Relaxed point defects in NiZnSb (F-43m)

Each is one defect in a periodic cell, named by the atoms that it adds and removes. Nearby atoms may have rearranged, and its site needn't be the most stable one. Unless it was free, the lattice is the bulk crystal's, which may come from another functional.

One interstitial Be atom (BeNi27Sb27Zn27), relaxed in r2SCAN with the lattice free:
82
Lattice="-8.8206 0 8.8206 0 -8.8206 8.8206 17.6779 17.6778 -17.6045" pbc="T T T"
Ni 17.657 14.716 -14.639
Sb 13.258 13.266 -13.198
Ni 11.79 11.797 -11.731
Ni 17.657 11.826 -11.748
Ni 14.766 14.716 -11.748
Zn 10.321 10.307 -10.264
Sb 13.263 10.323 -10.263
Zn 13.246 13.277 -10.252
Ni 11.803 8.862 -8.781
Ni 8.853 11.797 -8.794
Ni 14.736 11.795 -8.789
Sb 7.385 7.37 -7.323
Zn 10.321 7.38 -7.336
Sb 13.263 7.381 -7.321
Zn 7.397 10.322 -7.321
Sb 10.322 10.323 -7.321
Zn 13.274 10.333 -7.311
Sb 7.387 13.266 -7.326
Zn 10.333 13.277 -7.338
Ni 11.79 5.913 -5.847
Ni 8.853 8.849 -5.847
Ni 14.736 8.855 -5.848
Ni 5.918 11.798 -5.845
Ni 11.795 11.795 -5.848
Sb 4.441 7.37 -4.378
Zn 7.347 7.355 -4.417
Sb 10.313 7.373 -4.391
Zn 13.246 7.392 -4.366
Zn 4.442 10.322 -4.367
Sb 7.387 10.317 -4.377
Zn 10.333 10.306 -4.366
Zn 7.377 13.256 -4.387
Ni 8.743 5.803 -3.02
Ni 2.965 5.895 -2.928
Ni 5.917 8.849 -2.91
Zn 10.103 7.162 -1.661
Sb 7.385 1.5 -1.453
Sb 4.441 4.445 -1.453
Zn 7.347 4.406 -1.468
Sb 10.313 4.432 -1.45
Zn 1.484 4.484 -1.459
Sb 7.373 7.373 -1.45
Zn 4.442 1.501 -1.425
Sb 1.505 7.385 -1.438
Zn 4.427 7.38 -1.443
Zn 7.397 10.306 -1.431
Ni 5.944 0.03 0.028
Ni 2.971 3.004 0.028
Ni 0.015 5.895 0.022
Ni 5.917 5.913 0.026
Zn 4.442 -1.422 1.499
Zn 1.518 1.501 1.499
Sb 4.45 1.51 1.507
Sb 1.49 4.445 1.498
Zn 4.442 4.456 1.499
Zn 7.397 7.392 1.483
Sb 1.458 -1.483 1.612
Ni 0.011 2.919 2.917
Ni 2.971 0.03 3.001
Sb 1.486 -4.401 4.418
Sb -1.46 -1.455 4.418
Zn -1.47 1.466 4.407
Sb 1.49 1.5 4.442
Sb -1.511 4.369 4.367
Zn 1.475 4.406 4.404
Zn 1.484 -1.456 4.482
Ni 0.015 0.025 5.893
Ni -2.96 2.919 5.889
Ni -5.922 -0.042 6.052
Sb 1.458 -7.206 7.336
Sb -4.266 -1.483 7.336
Sb -1.46 -4.401 7.363
Zn -1.396 -1.456 7.362
Be -6.32 -0.441 8.378
Ni -5.922 -2.766 8.776
Ni -8.646 -0.042 8.776
Sb -1.441 -7.383 10.256
Sb -4.442 -4.381 10.256
Zn -1.47 -4.411 10.284
Ni -2.96 -2.929 11.738
Zn -4.414 -4.411 13.228
Sb -4.442 -7.383 13.258
